Relaxed structures from a DFT study of CHC(CF)O adsorbed on Cu(111)

They can include metastable forms and reference structures, such as a clean host or a free molecule. Learned potentials proposed many of the starting structures, and made any amorphous part.

A slab (C3Cu64FHO), relaxed in rev-vdW-DF2 with the first 32 atoms held:
70
Lattice="10.2041 0 0 -5.102 8.837 0 0 0 22.5" pbc="T T F"
Cu 1.276 0.736 6
Cu 3.826 0.736 6
Cu 6.378 0.736 6
Cu 8.929 0.736 6
Cu 0 2.946 6
Cu 2.551 2.946 6
Cu 5.102 2.946 6
Cu 7.653 2.946 6
Cu -1.276 5.155 6
Cu 1.275 5.155 6
Cu 3.826 5.155 6
Cu 6.378 5.155 6
Cu -2.551 7.364 6
Cu 0 7.364 6
Cu 2.551 7.364 6
Cu 5.102 7.364 6
Cu 0 0 8.083
Cu 2.551 0 8.083
Cu 5.102 0 8.083
Cu 7.653 0 8.083
Cu -1.276 2.209 8.083
Cu 1.275 2.209 8.083
Cu 3.826 2.209 8.083
Cu 6.378 2.209 8.083
Cu -2.551 4.418 8.083
Cu 0 4.418 8.083
Cu 2.551 4.418 8.083
Cu 5.102 4.418 8.083
Cu -3.827 6.628 8.083
Cu -1.276 6.628 8.083
Cu 1.276 6.628 8.083
Cu 3.826 6.628 8.083
Cu -0.027 1.487 10.148
Cu 2.534 1.494 10.138
Cu 5.065 1.482 10.139
Cu 7.61 1.49 10.14
Cu -1.308 3.696 10.147
Cu 1.256 3.698 10.149
Cu -2.581 5.907 10.145
Cu -0.025 5.91 10.145
Cu 3.797 8.123 10.133
Cu 3.801 3.722 10.178
Cu 6.339 3.715 10.164
Cu 2.54 5.91 10.157
Cu 5.086 5.913 10.17
Cu -3.862 8.119 10.16
Cu -1.335 8.104 10.178
Cu 1.259 8.103 10.168
Cu 3.779 0.736 12.215
Cu 6.322 0.748 12.209
Cu 1.259 0.811 12.193
Cu 8.87 0.821 12.195
Cu 5.063 2.933 12.205
Cu 7.62 2.948 12.208
Cu -0.025 2.97 12.216
Cu 2.522 2.965 12.211
Cu -1.268 5.157 12.182
Cu 1.24 5.162 12.187
Cu -0.05 7.378 12.198
Cu 5.026 7.546 12.216
Cu 3.805 5.146 12.304
Cu 6.398 5.106 12.259
Cu -2.675 7.359 12.3
Cu 2.526 7.395 12.265
C 3.982 6.584 13.658
C 6.489 6.234 13.837
H 3.125 6.844 14.313
C 5.185 6.533 14.536
F -2.704 6.191 14.746
O 5.14 6.754 15.742

A slab (C3Cu64FHO), relaxed in rev-vdW-DF2 with the first 32 atoms held:
70
Lattice="10.2041 0 0 -5.102 8.837 0 0 0 22.5" pbc="T T F"
Cu 1.276 0.736 6
Cu 3.826 0.736 6
Cu 6.378 0.736 6
Cu 8.929 0.736 6
Cu 0 2.946 6
Cu 2.551 2.946 6
Cu 5.102 2.946 6
Cu 7.653 2.946 6
Cu -1.276 5.155 6
Cu 1.275 5.155 6
Cu 3.826 5.155 6
Cu 6.378 5.155 6
Cu -2.551 7.364 6
Cu 0 7.364 6
Cu 2.551 7.364 6
Cu 5.102 7.364 6
Cu 0 0 8.083
Cu 2.551 0 8.083
Cu 5.102 0 8.083
Cu 7.653 0 8.083
Cu -1.276 2.209 8.083
Cu 1.275 2.209 8.083
Cu 3.826 2.209 8.083
Cu 6.378 2.209 8.083
Cu -2.551 4.418 8.083
Cu 0 4.418 8.083
Cu 2.551 4.418 8.083
Cu 5.102 4.418 8.083
Cu -3.827 6.628 8.083
Cu -1.276 6.628 8.083
Cu 1.276 6.628 8.083
Cu 3.826 6.628 8.083
Cu -0.028 1.488 10.143
Cu -1.317 3.695 10.139
Cu 1.239 3.704 10.136
Cu 3.793 3.702 10.137
Cu -0.039 5.919 10.132
Cu 2.513 5.915 10.136
Cu -3.858 8.105 10.148
Cu 2.533 1.483 10.16
Cu 5.081 1.494 10.151
Cu 7.618 1.492 10.169
Cu 6.337 3.681 10.157
Cu -2.598 5.888 10.164
Cu 5.091 5.881 10.18
Cu -1.308 8.133 10.164
Cu 1.247 8.14 10.163
Cu 3.801 8.11 10.152
Cu 1.245 0.737 12.206
Cu 8.92 0.736 12.204
Cu -0.029 2.96 12.2
Cu 2.444 2.982 12.2
Cu 4.912 3 12.226
Cu 7.684 2.965 12.237
Cu -1.28 5.2 12.182
Cu 1.229 5.19 12.205
Cu 3.747 5.207 12.2
Cu -2.593 7.372 12.194
Cu -0.035 7.373 12.199
Cu 2.516 7.395 12.207
Cu 5.082 7.355 12.22
Cu 3.785 0.771 12.264
Cu 6.348 0.756 12.3
Cu 6.326 5.085 12.32
C 5.214 1.634 13.683
C 6.818 3.566 13.861
H 4.548 1.02 14.322
C 5.903 2.605 14.571
F 7.415 4.396 14.752
O 5.719 2.661 15.783

A slab (C3Cu64FHO), relaxed in rev-vdW-DF2 with the first 32 atoms held:
70
Lattice="10.2041 0 0 -5.102 8.837 0 0 0 22.5" pbc="T T F"
Cu 1.276 0.736 6
Cu 3.826 0.736 6
Cu 6.378 0.736 6
Cu 8.929 0.736 6
Cu 0 2.946 6
Cu 2.551 2.946 6
Cu 5.102 2.946 6
Cu 7.653 2.946 6
Cu -1.276 5.155 6
Cu 1.275 5.155 6
Cu 3.826 5.155 6
Cu 6.378 5.155 6
Cu -2.551 7.364 6
Cu 0 7.364 6
Cu 2.551 7.364 6
Cu 5.102 7.364 6
Cu 0 0 8.083
Cu 2.551 0 8.083
Cu 5.102 0 8.083
Cu 7.653 0 8.083
Cu -1.276 2.209 8.083
Cu 1.275 2.209 8.083
Cu 3.826 2.209 8.083
Cu 6.378 2.209 8.083
Cu -2.551 4.418 8.083
Cu 0 4.418 8.083
Cu 2.551 4.418 8.083
Cu 5.102 4.418 8.083
Cu -3.827 6.628 8.083
Cu -1.276 6.628 8.083
Cu 1.276 6.628 8.083
Cu 3.826 6.628 8.083
Cu -0.039 1.483 10.138
Cu 2.518 1.482 10.136
Cu 5.072 1.494 10.147
Cu 1.239 3.683 10.133
Cu 2.515 5.917 10.146
Cu -3.863 8.11 10.136
Cu -1.292 8.112 10.143
Cu 7.625 1.497 10.152
Cu -1.298 3.725 10.181
Cu 3.795 3.712 10.162
Cu 6.357 3.704 10.152
Cu -2.551 5.907 10.168
Cu -0.003 5.912 10.157
Cu 5.059 5.905 10.165
Cu 1.244 8.117 10.18
Cu 3.773 8.117 10.165
Cu 1.224 0.756 12.202
Cu 3.79 0.78 12.2
Cu 6.344 0.8 12.208
Cu 8.876 0.764 12.205
Cu -0.052 2.919 12.201
Cu 2.533 2.902 12.201
Cu 5.08 2.987 12.214
Cu 7.627 3 12.222
Cu 1.294 5.021 12.205
Cu 6.353 5.186 12.197
Cu -2.63 7.412 12.186
Cu 5.066 7.404 12.192
Cu -1.214 5.204 12.324
Cu 3.77 5.179 12.262
Cu 2.5 7.411 12.312
Cu -0.083 7.46 12.259
C 2.272 5.989 13.678
C -0.238 6.344 13.846
H 3.128 5.742 14.338
C 1.065 6.045 14.55
F -1.243 6.443 14.756
O 1.105 5.837 15.758

A slab (C3Cu64FHO), relaxed in rev-vdW-DF2 with the first 32 atoms held:
70
Lattice="10.2041 0 0 -5.102 8.837 0 0 0 22.5" pbc="T T F"
Cu 1.276 0.736 6
Cu 3.826 0.736 6
Cu 6.378 0.736 6
Cu 8.929 0.736 6
Cu 0 2.946 6
Cu 2.551 2.946 6
Cu 5.102 2.946 6
Cu 7.653 2.946 6
Cu -1.276 5.155 6
Cu 1.275 5.155 6
Cu 3.826 5.155 6
Cu 6.378 5.155 6
Cu -2.551 7.364 6
Cu 0 7.364 6
Cu 2.551 7.364 6
Cu 5.102 7.364 6
Cu 0 0 8.083
Cu 2.551 0 8.083
Cu 5.102 0 8.083
Cu 7.653 0 8.083
Cu -1.276 2.209 8.083
Cu 1.275 2.209 8.083
Cu 3.826 2.209 8.083
Cu 6.378 2.209 8.083
Cu -2.551 4.418 8.083
Cu 0 4.418 8.083
Cu 2.551 4.418 8.083
Cu 5.102 4.418 8.083
Cu -3.827 6.628 8.083
Cu -1.276 6.628 8.083
Cu 1.276 6.628 8.083
Cu 3.826 6.628 8.083
Cu 7.618 1.474 10.139
Cu 6.334 3.697 10.136
Cu 2.548 5.919 10.088
Cu 5.09 5.92 10.118
Cu -3.836 8.132 10.136
Cu 3.805 8.117 10.132
Cu -0.026 1.503 10.165
Cu 2.517 1.517 10.196
Cu 5.061 1.475 10.152
Cu -1.304 3.695 10.161
Cu 1.242 3.698 10.188
Cu 3.768 3.682 10.173
Cu -2.559 5.904 10.16
Cu -0.028 5.903 10.181
Cu -1.276 8.098 10.197
Cu 1.226 8.097 10.184
Cu 3.889 5.194 12.146
Cu 1.436 5.287 12.099
Cu 1.235 0.741 12.219
Cu 8.873 0.74 12.189
Cu 3.777 0.752 12.23
Cu 6.308 0.752 12.21
Cu -0.112 2.877 12.236
Cu 5.046 2.944 12.21
Cu 7.535 2.916 12.165
Cu -1.423 5.161 12.232
Cu 6.322 5.169 12.194
Cu -2.61 7.389 12.221
Cu 5.08 7.397 12.196
Cu 2.574 7.452 12.188
Cu -0.07 7.364 12.45
Cu 2.479 2.957 12.451
O -0.405 4.211 13.747
C 0.812 6.298 13.869
C 1.966 4.119 13.958
C 0.708 4.877 14.025
H 1.636 6.753 14.441
F 2.939 4.592 14.784

A slab (C3Cu64FHO), relaxed in rev-vdW-DF2 with the first 32 atoms held:
70
Lattice="10.2041 0 0 -5.102 8.837 0 0 0 22.5" pbc="T T F"
Cu 1.276 0.736 6
Cu 3.826 0.736 6
Cu 6.378 0.736 6
Cu 8.929 0.736 6
Cu 0 2.946 6
Cu 2.551 2.946 6
Cu 5.102 2.946 6
Cu 7.653 2.946 6
Cu -1.276 5.155 6
Cu 1.275 5.155 6
Cu 3.826 5.155 6
Cu 6.378 5.155 6
Cu -2.551 7.364 6
Cu 0 7.364 6
Cu 2.551 7.364 6
Cu 5.102 7.364 6
Cu 0 0 8.083
Cu 2.551 0 8.083
Cu 5.102 0 8.083
Cu 7.653 0 8.083
Cu -1.276 2.209 8.083
Cu 1.275 2.209 8.083
Cu 3.826 2.209 8.083
Cu 6.378 2.209 8.083
Cu -2.551 4.418 8.083
Cu 0 4.418 8.083
Cu 2.551 4.418 8.083
Cu 5.102 4.418 8.083
Cu -3.827 6.628 8.083
Cu -1.276 6.628 8.083
Cu 1.276 6.628 8.083
Cu 3.826 6.628 8.083
Cu 2.525 1.501 10.139
Cu -1.298 3.692 10.149
Cu 1.249 3.687 10.138
Cu 6.35 3.694 10.145
Cu -2.579 5.913 10.147
Cu -0.025 5.907 10.148
Cu 5.074 5.909 10.144
Cu -1.311 8.129 10.14
Cu 1.241 8.115 10.133
Cu -0.047 1.475 10.178
Cu 5.092 1.486 10.168
Cu 7.631 1.474 10.156
Cu 3.794 3.733 10.178
Cu 2.518 5.913 10.16
Cu -3.874 8.118 10.163
Cu 3.799 8.104 10.17
Cu 1.268 0.778 12.205
Cu 3.789 0.779 12.209
Cu -0.03 2.962 12.211
Cu 2.528 2.988 12.216
Cu 5.066 2.982 12.198
Cu 7.63 2.974 12.187
Cu 1.205 5.133 12.193
Cu 6.38 5.149 12.182
Cu -1.308 5.165 12.216
Cu 2.357 7.34 12.218
Cu -2.569 7.391 12.207
Cu -0.101 7.373 12.195
Cu 6.34 0.743 12.265
Cu 8.927 0.761 12.303
Cu 3.77 5.266 12.301
Cu 5.156 7.372 12.256
C 2.669 8.728 13.658
C 4.229 6.737 13.838
H 7.117 0.504 14.311
C 3.32 7.717 14.538
F 4.776 5.886 14.747
O 3.112 7.649 15.745
